Relaxed structures from a DFT study of the intrinsic stacking fault on (111) in a random diamond-cubic Si0.667Ge0.333 alloy

They can include metastable forms and reference structures, such as a clean host or a free molecule. Learned potentials proposed many of the starting structures, and made any amorphous part.

The alloy (Ge48Si96), relaxed in r2SCAN:
144
Lattice="11.6972 -6.7534 0 0 13.5067 0 0 -2.2511 19.1414" pbc="T T T"
Si 1.932 1.14 0.34
Si 9.757 -5.661 0.355
Ge 3.856 -2.21 0.412
Si 7.808 -2.243 0.435
Si 5.829 1.148 0.354
Si 9.77 1.146 0.364
Si 0.027 4.519 0.394
Si 3.904 4.463 0.414
Si 7.806 4.477 0.411
Ge 11.689 4.507 0.401
Ge 5.896 7.843 0.44
Ge 1.913 7.903 0.396
Ge 1.946 1.087 2.741
Ge 5.894 1.107 2.748
Ge 9.703 -5.657 2.751
Si 3.88 -2.256 2.814
Si 7.765 -2.284 2.787
Ge 9.774 1.171 2.766
Si 0.011 4.514 2.752
Si 3.934 4.534 2.768
Si 7.801 4.503 2.784
Si 1.945 7.931 2.793
Si 5.839 7.87 2.833
Si 0.008 11.254 2.812
Si 5.836 -1.156 3.546
Si 7.764 -4.511 3.587
Ge 11.68 -4.491 3.579
Si 1.945 -1.156 3.605
Ge 9.737 -1.147 3.569
Ge 3.914 2.271 3.553
Si 7.816 2.281 3.584
Si 5.865 5.632 3.583
Si 9.747 5.591 3.562
Ge 1.964 5.657 3.568
Si 0.031 9.035 3.606
Si 3.893 9.005 3.55
Si 7.83 -4.524 5.948
Ge 5.852 -1.098 5.942
Si 7.848 2.242 5.949
Si 5.852 5.65 5.949
Si 11.661 -4.515 5.977
Si 1.933 -1.121 5.971
Si 9.743 -1.147 5.966
Ge 3.899 2.224 5.982
Si 11.695 2.28 5.967
Si 1.971 5.648 5.966
Ge 9.741 5.622 5.964
Ge 3.856 8.988 5.952
Ge 5.876 -3.399 6.746
Si 9.74 -3.38 6.735
Si 7.832 0.012 6.719
Ge 1.908 3.396 6.743
Si 0.008 0.008 6.767
Si 3.869 -0.029 6.774
Ge 5.897 3.39 6.771
Si 9.76 3.358 6.764
Si 3.906 6.725 6.766
Ge 0.004 6.761 6.762
Si 7.776 6.765 6.755
Si 1.911 10.154 6.765
Si 11.687 -6.769 9.135
Ge 9.747 -3.382 9.14
Si 3.856 -0.01 9.131
Ge 7.805 -0.018 9.116
Si 9.764 3.401 9.126
Si 7.794 6.746 9.124
Si 3.932 6.766 9.13
Si 1.923 10.159 9.125
Ge 5.835 -3.387 9.185
Ge 1.929 3.372 9.174
Si 5.891 3.395 9.164
Si 0.02 6.736 9.161
Si 9.742 -5.663 9.892
Si 3.847 -2.237 9.908
Si 1.924 1.094 9.912
Si 7.827 4.506 9.909
Si 11.691 4.505 9.935
Si 7.798 -2.255 9.962
Si 11.69 -2.225 9.981
Ge 5.815 1.133 9.953
Ge 9.784 1.147 9.967
Ge 3.936 4.522 9.977
Si 5.86 7.84 9.953
Ge 1.968 7.893 9.951
Ge 9.71 -5.639 12.302
Ge 3.852 -2.267 12.317
Si 7.807 -2.201 12.326
Ge 1.946 1.164 12.32
Si 11.695 4.441 12.326
Ge 7.81 4.482 12.333
Si 5.835 7.83 12.333
Si 5.874 1.143 12.371
Si 9.769 1.122 12.385
Si 0.024 4.548 12.356
Si 3.901 4.512 12.398
Si 1.949 7.87 12.38
Ge 11.69 -6.803 13.143
Ge 5.872 -3.394 13.103
Si 7.813 0.022 13.123
Si 5.835 3.368 13.149
Si 7.766 6.744 13.121
Ge 9.757 -3.335 13.154
Ge 3.921 0.017 13.188
Si 9.774 3.348 13.161
Si 1.939 3.421 13.154
Si 0.009 6.764 13.174
Si 3.889 6.756 13.156
Si 1.918 10.098 13.165
Ge 7.837 -0.008 15.543
Si 9.792 3.345 15.542
Si 1.912 3.365 15.537
Si 5.845 3.369 15.517
Si 3.854 6.772 15.53
Ge 7.821 6.76 15.527
Si 9.765 -3.368 15.572
Ge 5.839 -3.329 15.558
Ge 0.005 -0.01 15.6
Si 3.86 0.001 15.598
Si 0.011 6.746 15.565
Si 1.937 10.129 15.553
Si 9.753 -5.591 16.349
Si 7.835 -2.267 16.346
Ge 3.883 4.503 16.312
Si 1.937 7.89 16.338
Ge 5.813 7.872 16.346
Si 3.853 -2.23 16.358
Ge 5.827 1.13 16.377
Si 9.791 1.13 16.359
Si 1.959 1.153 16.378
Si 0.001 4.504 16.355
Ge 7.815 4.451 16.355
Si 0.001 11.219 16.365
Ge 9.753 -5.628 18.747
Si 11.673 -2.262 18.722
Si 3.881 -2.203 18.718
Ge 7.801 -2.243 18.741
Si 1.954 1.139 18.748
Si 9.733 1.118 18.725
Si 1.937 7.893 18.697
Si 0.004 11.266 18.72
Si 5.854 1.137 18.776
Ge 3.899 4.464 18.753
Si 7.839 4.451 18.755
Ge 5.864 7.891 18.775

The alloy (Ge48Si96), relaxed in r2SCAN:
144
Lattice="11.6972 -6.7534 0 0 13.5067 0 1.9495 1.1256 19.1405" pbc="T T T"
Si 1.928 1.138 0.341
Si 7.806 -2.245 0.434
Si 11.723 -2.235 0.397
Si 5.829 1.149 0.357
Si 9.77 1.143 0.37
Si 3.904 4.462 0.415
Si 7.804 4.476 0.41
Ge 11.691 4.506 0.396
Ge 5.896 7.842 0.44
Si 9.756 7.843 0.353
Ge 1.912 7.901 0.398
Ge 3.855 11.293 0.407
Ge 1.943 1.087 2.741
Ge 9.702 7.848 2.748
Si 7.763 -2.284 2.786
Si 11.708 -2.239 2.755
Ge 5.894 1.107 2.751
Ge 9.775 1.169 2.771
Si 3.936 4.533 2.77
Si 7.801 4.501 2.785
Si 11.705 4.501 2.808
Si 1.944 7.929 2.795
Si 5.838 7.87 2.832
Si 3.879 11.249 2.809
Si 5.835 -1.156 3.544
Si 3.893 9.006 3.548
Ge 11.678 -4.489 3.579
Ge 9.736 -1.147 3.574
Ge 3.913 2.272 3.554
Si 7.818 2.281 3.589
Si 11.73 2.285 3.609
Si 5.868 5.633 3.584
Si 9.747 5.592 3.56
Ge 1.966 5.657 3.572
Si 7.763 8.996 3.584
Si 1.944 12.351 3.601
Ge 5.851 -1.098 5.94
Ge 3.856 8.992 5.948
Si 7.828 8.984 5.944
Si 11.659 -4.513 5.976
Si 9.742 -1.147 5.971
Ge 3.9 2.225 5.983
Si 7.851 2.242 5.954
Si 11.699 2.286 5.971
Si 1.975 5.647 5.971
Ge 9.741 5.626 5.962
Si 5.857 5.653 5.951
Si 1.931 12.387 5.966
Si 9.735 -3.383 6.735
Si 7.829 0.009 6.726
Ge 1.908 3.392 6.749
Ge 5.875 10.108 6.745
Si 3.866 -0.032 6.769
Ge 11.703 0.009 6.761
Ge 5.899 3.39 6.769
Si 9.762 3.363 6.764
Si 3.911 6.731 6.762
Si 7.778 6.77 6.76
Si 11.705 6.763 6.763
Si 1.915 10.159 6.77
Ge 9.739 -3.393 9.138
Si 3.852 -0.018 9.123
Ge 7.796 -0.024 9.125
Si 9.766 3.41 9.125
Si 11.688 6.737 9.13
Si 3.94 6.776 9.123
Si 7.796 6.751 9.132
Si 1.931 10.165 9.132
Si 11.718 -0.014 9.159
Ge 1.927 3.363 9.182
Si 5.891 3.398 9.16
Ge 5.833 10.117 9.183
Si 1.924 1.08 9.921
Ge 5.799 1.134 9.943
Ge 9.78 1.153 9.948
Si 7.824 4.511 9.907
Si 11.697 4.512 9.938
Si 9.749 7.836 9.91
Ge 1.976 7.896 9.944
Si 3.857 11.27 9.927
Si 7.792 -2.267 9.973
Si 11.68 -2.229 9.963
Ge 3.936 4.532 9.956
Si 5.863 7.845 9.969
Si 7.799 -2.277 12.345
Si 11.659 -2.237 12.329
Ge 1.95 1.081 12.337
Ge 7.824 4.513 12.328
Si 11.71 4.482 12.333
Ge 9.755 7.865 12.332
Ge 3.896 11.246 12.348
Si 5.805 1.116 12.356
Si 9.754 1.162 12.354
Si 3.893 4.553 12.364
Si 1.98 7.897 12.368
Si 5.845 7.865 12.357
Si 9.751 -3.362 13.109
Ge 7.791 0.009 13.115
Ge 1.932 3.406 13.129
Si 9.782 3.378 13.129
Si 7.78 6.766 13.148
Si 5.869 10.106 13.135
Si 3.916 -0.006 13.182
Ge 11.703 0.016 13.16
Ge 5.817 3.373 13.176
Si 11.699 6.698 13.164
Si 3.898 6.771 13.166
Si 1.932 10.117 13.17
Ge 9.779 -3.369 15.521
Ge 9.791 3.37 15.545
Si 3.865 6.742 15.547
Si 7.79 6.748 15.514
Si 11.736 6.711 15.542
Si 5.807 10.141 15.513
Si 3.896 -0.001 15.563
Si 11.716 0.008 15.578
Ge 7.787 0.051 15.57
Ge 1.954 3.377 15.593
Si 5.808 3.376 15.593
Si 1.954 10.123 15.561
Ge 7.763 -2.261 16.337
Si 1.949 1.091 16.349
Si 9.787 1.112 16.35
Ge 9.764 7.828 16.35
Ge 5.834 7.88 16.316
Si 3.889 11.26 16.326
Si 11.703 -2.213 16.357
Si 5.805 1.151 16.371
Si 3.91 4.529 16.382
Ge 7.776 4.507 16.368
Si 11.739 4.503 16.368
Si 1.951 7.882 16.356
Si 1.951 1.136 18.709
Ge 9.751 1.134 18.744
Si 5.831 1.175 18.727
Si 11.682 4.493 18.73
Si 1.925 7.868 18.723
Si 3.887 11.265 18.689
Ge 11.702 -2.252 18.752
Ge 7.813 -2.242 18.767
Si 3.904 4.515 18.751
Si 7.802 4.513 18.769
Ge 5.849 7.841 18.755
Si 9.788 7.827 18.752

The alloy (Ge48Si96), relaxed in r2SCAN:
144
Lattice="11.6972 -6.7534 0 0 13.5067 0 -1.9495 1.1256 19.1409" pbc="T T T"
Si 1.93 1.138 0.343
Ge 3.86 -2.212 0.407
Si 7.808 -2.246 0.434
Si 5.829 1.148 0.354
Si 9.773 1.145 0.367
Si 0.027 4.518 0.395
Si 3.905 4.461 0.417
Si 7.805 4.474 0.408
Ge 5.896 7.842 0.443
Si 9.76 7.843 0.354
Ge 1.914 7.899 0.398
Ge -0.007 11.261 0.398
Ge 1.945 1.086 2.743
Ge 5.894 1.107 2.749
Ge 9.705 7.848 2.749
Si 7.763 -2.285 2.786
Ge 9.777 1.169 2.768
Si 0.011 4.514 2.753
Si 3.935 4.533 2.771
Si 7.801 4.5 2.782
Si 1.945 7.929 2.795
Si 5.838 7.871 2.836
Si 0.008 11.255 2.81
Si 3.881 11.251 2.81
Si 5.835 -1.155 3.547
Ge 9.736 -1.148 3.57
Ge -0.019 2.265 3.58
Ge 3.912 2.271 3.555
Si 7.817 2.281 3.584
Si 5.866 5.633 3.583
Si 9.745 5.591 3.559
Ge 1.964 5.657 3.571
Si 0.032 9.038 3.608
Si 3.891 9.007 3.551
Si 7.765 8.996 3.585
Si 1.944 12.35 3.604
Ge 5.849 -1.096 5.943
Si 7.85 2.244 5.948
Si 5.853 5.654 5.949
Si 7.83 8.983 5.945
Si 9.742 -1.148 5.967
Si -0.039 2.241 5.978
Ge 3.898 2.225 5.985
Si 1.972 5.649 5.97
Ge 9.738 5.623 5.96
Si -0.002 9.039 5.969
Ge 3.853 8.992 5.952
Si 1.931 12.386 5.97
Si 9.737 -3.382 6.74
Si 7.832 0.011 6.72
Ge 1.908 3.396 6.747
Ge 5.876 10.107 6.74
Si 0.005 0.008 6.76
Si 3.866 -0.03 6.777
Ge 5.899 3.392 6.765
Si 9.761 3.361 6.765
Si 3.908 6.729 6.767
Ge 0.003 6.764 6.76
Si 7.777 6.767 6.756
Si 1.91 10.157 6.774
Ge 9.743 -3.389 9.146
Si 3.852 -0.014 9.135
Ge 7.807 -0.02 9.117
Si 9.766 3.407 9.128
Si 7.798 6.747 9.125
Si 3.938 6.771 9.131
Si 1.923 10.161 9.137
Si -0.015 13.49 9.124
Ge 1.927 3.369 9.179
Si 5.895 3.4 9.154
Si 0.018 6.741 9.158
Ge 5.836 10.116 9.175
Si 1.912 1.088 9.911
Ge 5.815 1.139 9.935
Si 7.829 4.511 9.91
Si 9.745 7.835 9.908
Si -0.008 11.268 9.944
Si 3.856 11.263 9.914
Si 7.791 -2.259 9.963
Ge 9.783 1.154 9.966
Si -0.012 4.531 9.969
Ge 3.939 4.524 9.965
Si 5.869 7.841 9.96
Ge 1.97 7.89 9.953
Si 7.775 -2.25 12.328
Ge 1.903 1.114 12.32
Si 5.851 1.164 12.344
Ge 7.813 4.492 12.334
Si -0.009 4.564 12.336
Ge 9.741 7.835 12.327
Si 5.856 7.854 12.345
Si -0.004 11.235 12.342
Ge 3.891 11.209 12.327
Si 9.782 1.147 12.381
Si 3.925 4.532 12.381
Si 1.953 7.871 12.383
Ge 9.75 -3.351 13.132
Ge 3.917 0.012 13.136
Si 5.838 3.379 13.132
Si 3.909 6.767 13.148
Si 1.916 10.107 13.149
Si 5.876 10.094 13.099
Ge 7.802 0.015 13.155
Ge 1.935 3.423 13.163
Si 9.775 3.367 13.174
Si 7.775 6.745 13.166
Si 0.002 6.769 13.161
Si -0.012 13.453 13.172
Ge 5.88 -3.376 15.514
Ge 5.887 3.366 15.547
Si -0.034 6.738 15.544
Si 7.834 6.72 15.543
Si 3.897 6.751 15.518
Si 1.898 10.144 15.524
Ge 9.756 -3.378 15.594
Si 7.813 0.007 15.575
Ge 3.888 0.051 15.581
Si 1.906 3.38 15.583
Si 9.761 3.371 15.564
Si -0.008 13.497 15.556
Si 9.748 7.844 16.349
Ge 1.934 7.879 16.315
Ge 3.865 11.242 16.332
Si -0.012 11.262 16.344
Si 7.804 -2.216 16.352
Si 5.888 1.111 16.356
Si 9.749 1.127 16.352
Si 1.9 1.151 16.36
Si 0.012 4.529 16.385
Ge 3.874 4.507 16.369
Si 7.841 4.505 16.357
Ge 5.865 7.83 16.362
Si 9.752 -5.618 18.709
Ge 7.803 -2.253 18.749
Ge 5.854 1.134 18.748
Si 9.724 1.114 18.72
Si 1.929 1.176 18.72
Si 7.784 4.493 18.723
Si -0.011 11.267 18.7
Ge 3.916 -2.244 18.765
Si 0.006 4.514 18.752
Si 3.902 4.513 18.77
Ge 1.951 7.84 18.755
Si 5.889 7.828 18.76

The alloy (Ge48Si96), relaxed in r2SCAN:
144
Lattice="11.6972 -6.7534 0 0 13.5067 0 1.9495 1.1256 19.1416" pbc="T T T"
Si 7.817 -2.241 0.439
Si 11.728 -2.234 0.4
Si 1.933 1.139 0.353
Si 5.835 1.149 0.363
Si 9.767 1.143 0.372
Si 3.901 4.457 0.412
Si 7.799 4.475 0.418
Ge 11.681 4.508 0.404
Ge 5.894 7.844 0.445
Si 9.759 7.845 0.359
Ge 1.905 7.899 0.411
Ge 3.857 11.291 0.409
Si 7.77 -2.282 2.789
Si 11.71 -2.24 2.758
Ge 1.946 1.088 2.751
Ge 5.898 1.108 2.756
Ge 9.772 1.167 2.774
Si 3.933 4.529 2.768
Si 7.799 4.501 2.791
Si 11.699 4.502 2.815
Si 1.941 7.927 2.806
Si 5.836 7.873 2.838
Ge 9.703 7.851 2.755
Si 3.88 11.248 2.812
Si 5.837 -1.158 3.546
Ge 11.679 -4.489 3.587
Ge 9.739 -1.149 3.579
Ge 3.915 2.27 3.56
Si 7.818 2.281 3.595
Si 11.724 2.284 3.612
Si 5.862 5.632 3.582
Si 9.743 5.593 3.568
Ge 1.965 5.653 3.576
Si 3.89 9.005 3.556
Si 7.763 8.998 3.59
Si 1.943 12.349 3.604
Ge 5.853 -1.1 5.943
Si 5.851 5.653 5.949
Si 11.66 -4.513 5.984
Si 9.744 -1.149 5.974
Ge 3.901 2.223 5.988
Si 7.85 2.243 5.959
Si 11.692 2.285 5.973
Si 1.972 5.644 5.975
Ge 9.737 5.626 5.97
Ge 3.855 8.992 5.957
Si 7.829 8.986 5.952
Si 1.932 12.384 5.97
Si 9.74 -3.381 6.747
Si 7.833 0.009 6.727
Si 3.871 -0.033 6.772
Ge 11.702 0.01 6.763
Ge 1.911 3.392 6.756
Ge 5.899 3.394 6.772
Si 9.76 3.364 6.774
Si 3.907 6.729 6.767
Si 7.772 6.77 6.761
Si 11.706 6.762 6.768
Ge 5.876 10.108 6.755
Si 1.91 10.156 6.772
Si 3.861 -0.019 9.128
Ge 7.807 -0.02 9.126
Si 9.764 3.411 9.137
Si 11.69 6.737 9.135
Si 3.933 6.772 9.129
Si 7.789 6.752 9.131
Si 1.922 10.16 9.133
Ge 9.749 -3.388 9.155
Si 11.718 -0.012 9.16
Ge 1.934 3.363 9.189
Si 5.893 3.404 9.162
Ge 5.835 10.118 9.196
Si 1.932 1.079 9.916
Ge 5.813 1.14 9.935
Si 7.823 4.517 9.915
Si 11.694 4.513 9.945
Si 9.744 7.834 9.9
Ge 1.969 7.892 9.949
Si 3.848 11.264 9.918
Si 7.797 -2.26 9.971
Si 11.695 -2.223 9.969
Ge 9.784 1.155 9.959
Ge 3.937 4.529 9.968
Si 5.854 7.843 9.967
Si 7.81 -2.273 12.318
Si 11.735 -2.207 12.317
Ge 1.966 1.081 12.31
Si 5.882 1.144 12.327
Ge 7.795 4.505 12.323
Si 11.689 4.489 12.325
Ge 9.714 7.846 12.297
Si 5.82 7.865 12.336
Ge 3.846 11.228 12.315
Si 9.766 1.157 12.354
Si 3.905 4.55 12.364
Si 1.943 7.88 12.36
Ge 11.696 -4.468 13.096
Ge 5.855 -1.119 13.099
Ge 9.763 -1.117 13.13
Si 7.813 2.233 13.102
Si 11.705 2.259 13.14
Si 1.959 5.647 13.143
Si 5.834 5.643 13.148
Si 9.77 5.597 13.142
Si 3.881 8.971 13.139
Si 7.758 8.998 13.074
Ge 3.936 2.277 13.158
Si 1.904 12.349 13.164
Ge 11.743 -4.475 15.549
Si 9.8 -1.103 15.541
Ge 7.801 2.214 15.518
Si 11.708 2.256 15.531
Si 1.96 5.643 15.534
Si 5.81 5.604 15.521
Si 9.784 5.592 15.515
Si 3.842 9.015 15.521
Ge 7.794 8.993 15.485
Si 1.927 12.375 15.547
Ge 5.801 -1.106 15.554
Si 3.898 2.263 15.579
Ge 7.833 -2.223 16.331
Si 11.725 -2.207 16.329
Si 1.986 1.105 16.341
Si 9.789 1.117 16.313
Si 3.884 4.505 16.349
Ge 7.799 4.525 16.345
Si 11.698 4.487 16.343
Si 1.935 7.877 16.329
Ge 5.792 7.865 16.314
Si 3.847 11.237 16.329
Si 5.821 1.151 16.362
Ge 9.767 7.836 16.35
Ge 11.712 -2.25 18.747
Si 1.958 1.139 18.718
Ge 9.752 1.133 18.731
Si 5.837 1.177 18.734
Si 3.901 4.51 18.742
Si 11.671 4.49 18.729
Si 1.921 7.868 18.718
Si 3.876 11.263 18.703
Ge 7.825 -2.237 18.776
Si 7.801 4.511 18.766
Ge 5.842 7.841 18.765
Si 9.786 7.827 18.764

The alloy (Ge48Si96), relaxed in r2SCAN:
144
Lattice="11.6972 -6.7534 0 0 13.5067 0 -1.9495 1.1256 19.1402" pbc="T T T"
Si 1.936 1.133 0.34
Ge 3.858 -2.217 0.418
Si 7.81 -2.247 0.425
Si 5.83 1.148 0.372
Si 9.768 1.148 0.367
Si 0.033 4.518 0.404
Si 3.906 4.461 0.418
Si 7.798 4.479 0.414
Ge 5.891 7.846 0.449
Si 9.757 7.843 0.366
Ge 1.913 7.902 0.411
Ge -0.014 11.264 0.404
Ge 1.95 1.084 2.742
Si 7.766 -2.286 2.78
Ge 5.894 1.108 2.763
Ge 9.773 1.17 2.77
Si 0.014 4.513 2.76
Si 3.935 4.532 2.772
Si 7.798 4.503 2.788
Ge 9.703 7.848 2.76
Si 1.946 7.929 2.807
Si 5.835 7.874 2.841
Si 3.882 11.248 2.819
Si 0.005 11.255 2.815
Si 5.84 -1.158 3.549
Ge 9.737 -1.149 3.57
Ge -0.013 2.262 3.583
Ge 3.913 2.272 3.562
Si 7.818 2.282 3.593
Si 5.865 5.634 3.586
Si 9.745 5.591 3.567
Ge 1.967 5.654 3.579
Si 0.03 9.037 3.611
Si 3.892 9.006 3.564
Si 7.764 8.998 3.59
Si 1.945 12.349 3.607
Ge 5.855 -1.101 5.944
Si 7.829 -4.52 5.95
Si 9.743 -1.149 5.967
Si -0.034 2.239 5.98
Ge 3.899 2.225 5.991
Si 7.85 2.243 5.957
Si 1.973 5.646 5.978
Ge 9.739 5.624 5.969
Si 5.852 5.655 5.951
Si -0.003 9.037 5.973
Ge 3.855 8.992 5.965
Si 1.933 12.385 5.973
Si 9.741 -3.382 6.739
Si 7.833 0.009 6.724
Si 0.007 0.009 6.767
Si 3.871 -0.033 6.775
Ge 1.909 3.394 6.76
Ge 5.898 3.394 6.771
Si 9.759 3.362 6.773
Si 3.906 6.729 6.773
Ge 0.002 6.763 6.763
Si 7.774 6.77 6.757
Ge 5.876 10.109 6.758
Si 1.907 10.157 6.778
Ge 9.747 -3.391 9.144
Si 3.859 -0.017 9.132
Ge 7.805 -0.022 9.122
Si 9.762 3.408 9.136
Si 3.932 6.772 9.136
Si 7.791 6.751 9.126
Si 1.918 10.162 9.141
Si -0.011 13.491 9.134
Ge 1.931 3.367 9.193
Si 5.892 3.404 9.161
Si 0.016 6.741 9.161
Ge 5.834 10.119 9.198
Si 1.927 1.081 9.914
Ge 5.816 1.141 9.933
Si 7.824 4.517 9.91
Si 9.743 7.835 9.901
Si -0.01 11.268 9.948
Si 3.848 11.265 9.922
Si 7.803 -2.263 9.965
Ge 9.78 1.152 9.961
Si -0.01 4.529 9.969
Ge 3.939 4.528 9.973
Si 5.86 7.843 9.963
Ge 1.965 7.892 9.954
Si 7.82 -2.275 12.31
Ge 1.96 1.083 12.306
Si 5.889 1.144 12.324
Si 0.027 4.543 12.317
Ge 7.799 4.508 12.317
Si 5.832 7.863 12.33
Ge 9.711 7.851 12.3
Si -0.018 11.247 12.328
Ge 3.85 11.227 12.32
Si 9.761 1.155 12.357
Si 3.908 4.547 12.372
Si 1.939 7.878 12.366
Ge 5.87 -1.122 13.084
Si 7.815 2.242 13.107
Ge -0.005 2.285 13.107
Ge 3.936 2.267 13.149
Si 1.95 5.636 13.131
Si 5.843 5.645 13.149
Si -0.002 9.016 13.138
Si 3.893 8.962 13.123
Si 7.759 9.005 13.089
Ge 9.76 -1.116 13.151
Si 9.762 5.606 13.156
Si 1.9 12.351 13.155
Ge 7.826 -4.486 15.508
Ge 5.881 -1.112 15.534
Ge 7.801 2.261 15.527
Si 1.922 5.607 15.512
Si 5.868 5.609 15.522
Si 9.745 5.627 15.54
Si -0.035 9.03 15.524
Si 3.892 8.984 15.495
Si 1.9 12.385 15.53
Si 9.771 -1.109 15.573
Si 3.898 2.215 15.563
Ge 0.01 2.26 15.567
Si 7.843 -2.228 16.336
Si 1.971 1.102 16.343
Si 5.839 1.14 16.333
Si 9.764 1.125 16.345
Ge 3.894 4.493 16.345
Si 7.802 4.532 16.338
Ge 1.929 7.875 16.296
Ge 5.831 7.861 16.348
Si 9.754 7.851 16.338
Ge 3.868 11.237 16.304
Si -0.022 11.259 16.33
Si 0.003 4.531 16.366
Si 9.748 -5.613 18.713
Ge 7.815 -2.257 18.75
Ge 5.848 1.136 18.744
Si 9.725 1.117 18.728
Si 1.943 1.165 18.722
Si 7.774 4.499 18.723
Si -0.018 11.268 18.705
Ge 3.914 -2.243 18.757
Si 0.009 4.512 18.752
Si 3.901 4.509 18.768
Ge 1.948 7.841 18.754
Si 5.883 7.834 18.762

The alloy (Ge48Si96), relaxed in r2SCAN:
144
Lattice="11.6972 -6.7534 0 0 13.5067 0 0 -2.2511 19.1409" pbc="T T T"
Si 9.758 -5.663 0.371
Ge 3.856 -2.216 0.416
Si 7.812 -2.249 0.429
Si 1.933 1.13 0.352
Si 5.828 1.141 0.361
Si 9.768 1.147 0.378
Si 0.029 4.513 0.388
Si 3.902 4.459 0.418
Si 7.803 4.481 0.412
Ge 11.687 4.512 0.403
Ge 5.894 7.85 0.446
Ge 1.913 7.906 0.413
Si 0.012 4.511 2.748
Ge 9.704 -5.657 2.764
Si 3.881 -2.258 2.818
Si 7.767 -2.287 2.782
Ge 1.948 1.084 2.75
Ge 5.893 1.105 2.756
Ge 9.772 1.17 2.777
Si 3.932 4.533 2.772
Si 7.8 4.506 2.786
Si 1.945 7.932 2.808
Si 5.837 7.875 2.84
Si 0.006 11.257 2.815
Si 5.839 -1.158 3.547
Si 7.764 -4.508 3.593
Ge 11.683 -4.488 3.585
Si 1.945 -1.157 3.609
Ge 9.738 -1.149 3.57
Ge 3.914 2.272 3.561
Si 7.815 2.284 3.591
Si 5.863 5.635 3.583
Si 9.745 5.593 3.57
Ge 1.962 5.656 3.574
Si 0.029 9.04 3.613
Si 3.893 9.008 3.562
Ge 5.855 -1.1 5.943
Si 7.829 -4.52 5.953
Si 11.663 -4.513 5.983
Si 1.933 -1.122 5.974
Si 9.744 -1.149 5.967
Ge 3.9 2.225 5.99
Si 7.848 2.245 5.957
Si 11.693 2.286 5.974
Si 1.971 5.645 5.973
Ge 9.738 5.625 5.971
Si 5.852 5.654 5.951
Ge 3.855 8.993 5.962
Si 9.741 -3.382 6.742
Si 7.834 0.009 6.722
Ge 5.876 -3.399 6.757
Si 0.008 0.008 6.767
Si 3.872 -0.033 6.773
Ge 1.91 3.393 6.759
Ge 5.898 3.393 6.776
Si 9.759 3.362 6.774
Si 3.906 6.728 6.769
Ge 0.003 6.762 6.761
Si 7.773 6.769 6.76
Si 1.909 10.156 6.776
Si 11.687 -6.773 9.132
Ge 9.748 -3.391 9.148
Si 3.86 -0.02 9.129
Ge 7.807 -0.022 9.121
Si 9.764 3.408 9.138
Si 3.932 6.77 9.132
Si 7.789 6.751 9.13
Si 1.921 10.16 9.136
Ge 5.835 -3.388 9.196
Ge 1.932 3.364 9.193
Si 5.892 3.402 9.168
Si 0.019 6.739 9.158
Si 9.744 -5.672 9.897
Si 3.848 -2.243 9.919
Si 1.927 1.077 9.912
Ge 5.816 1.136 9.937
Si 7.825 4.517 9.913
Si 11.692 4.512 9.949
Ge 1.967 7.893 9.949
Si 7.801 -2.26 9.965
Si 11.689 -2.224 9.971
Ge 9.785 1.151 9.959
Ge 3.936 4.529 9.976
Si 5.855 7.845 9.965
Ge 9.716 -5.656 12.294
Ge 3.848 -2.279 12.315
Si 7.815 -2.273 12.31
Ge 1.961 1.078 12.302
Si 5.886 1.137 12.33
Si 0.028 4.546 12.321
Ge 7.802 4.508 12.32
Si 11.688 4.491 12.331
Si 5.823 7.87 12.334
Si 9.766 1.153 12.354
Si 3.903 4.551 12.374
Si 1.939 7.883 12.36
Si 7.762 -4.502 13.075
Ge 5.862 -1.129 13.1
Ge 9.756 -1.116 13.15
Si 7.817 2.235 13.095
Ge 0 2.285 13.102
Ge 3.932 2.267 13.141
Si 1.946 5.649 13.14
Si 5.842 5.648 13.141
Si 9.771 5.606 13.148
Si 0.002 9.013 13.145
Si 3.881 8.971 13.136
Si 1.908 -1.157 13.166
Ge 7.829 -4.495 15.488
Si 1.939 -1.135 15.548
Si 3.867 2.23 15.55
Ge 7.83 2.234 15.505
Si 5.844 5.627 15.509
Si 9.791 5.638 15.525
Si 1.906 5.658 15.526
Si -0.001 9.015 15.536
Si 3.849 9.01 15.517
Ge 5.843 -1.171 15.555
Si 9.762 -1.115 15.572
Ge 0.018 2.263 15.561
Si 9.764 -5.65 16.316
Si 3.858 -2.28 16.335
Si 7.839 -2.249 16.331
Si 9.783 1.119 16.348
Ge 3.873 4.505 16.307
Ge 7.815 4.533 16.342
Si 1.93 7.889 16.317
Ge 5.815 7.883 16.309
Si 0.003 11.252 16.335
Si 11.696 -2.22 16.357
Si 1.968 1.098 16.358
Ge 5.828 1.134 16.375
Ge 9.755 -5.639 18.736
Si 11.674 -2.256 18.735
Si 3.881 -2.212 18.716
Ge 7.804 -2.247 18.743
Si 1.959 1.123 18.747
Si 9.73 1.119 18.73
Si 1.933 7.893 18.696
Si 0.001 11.274 18.715
Si 5.852 1.132 18.786
Ge 3.897 4.467 18.762
Si 7.838 4.462 18.759
Ge 5.864 7.894 18.76
